Relaxed surfaces of Rb2K4O (I4/mmm)

Miller indices refer to the conventional cell with roughly a = 5.4 Å, c = 29.5 Å. A slab's termination, or an adsorbate's site, needn't be the most stable one. Unless it was free, the lattice is the bulk crystal's, which may come from another functional.

A (001) slab (4 K, 1 O and 2 Rb atoms), relaxed in r2SCAN:
7
Lattice="5.4236 0 0 0 5.4236 0 0 0 26.8384" pbc="T T F"
Rb 0 0 7.951
K 2.712 2.712 10.867
K 2.712 0 13.419
K 0 2.712 13.419
O 2.712 2.712 13.419
K 2.712 2.712 15.972
Rb 0 0 18.888

A (103) slab (12 K, 3 O and 6 Rb atoms), relaxed in r2SCAN with the first 7 atoms held:
21
Lattice="5.4236 0 0 -2.7118 16.3802 0 0 0 28.9358" pbc="T T F"
K 2.712 3.391 12.657
Rb 2.712 15.892 13.562
K 0 5.606 13.925
O 2.712 5.606 13.925
Rb 0 11.699 14.287
K 2.712 7.82 15.192
K 2.712 4.259 16.278
K 2.712 7.361 7.584
Rb 0 3.184 8.642
Rb 0 15.202 9.499
O 2.712 8.676 9.624
K 0 8.726 9.719
K 2.712 11.068 10.217
K 2.712 6.999 11.554
K 2.712 0.603 17.031
K 0 2.712 18.449
Rb 2.712 13.237 18.53
O 2.712 2.67 18.574
Rb 0 8.796 18.955
K 2.712 4.809 19.965
K 2.712 1.086 20.591

A (105) slab (16 K, 4 O and 8 Rb atoms), relaxed in r2SCAN with the first 9 atoms held:
28
Lattice="5.4236 0 0 -2.7118 19.6462 0 0 0 31.4491" pbc="T T F"
K 0 15.903 13.837
O 2.712 15.903 13.837
Rb 2.712 2.086 15.649
K 2.712 17.75 15.598
K 2.712 14.032 15.8
Rb 0 6.331 15.95
K 2.712 10.313 16.001
K 0 12.16 17.762
O 2.712 12.16 17.762
K 2.712 18.081 8.099
Rb 0 14.013 8.308
K 0 2.188 8.438
O 0 0.146 9.99
K 2.712 0.077 10.1
Rb 2.712 5.711 11.423
K 2.712 17.678 11.817
Rb 0 10.033 11.936
K 0 1.745 12.012
K 2.712 13.99 12.14
K 2.712 13.997 19.511
Rb 0 17.78 19.737
Rb 0 2.28 19.807
K 2.712 10.303 19.766
K 2.712 6.212 20.072
K 0 8.228 21.327
O 2.712 8.313 21.357
Rb 0 13.404 23.401
K 2.712 9.232 23.609
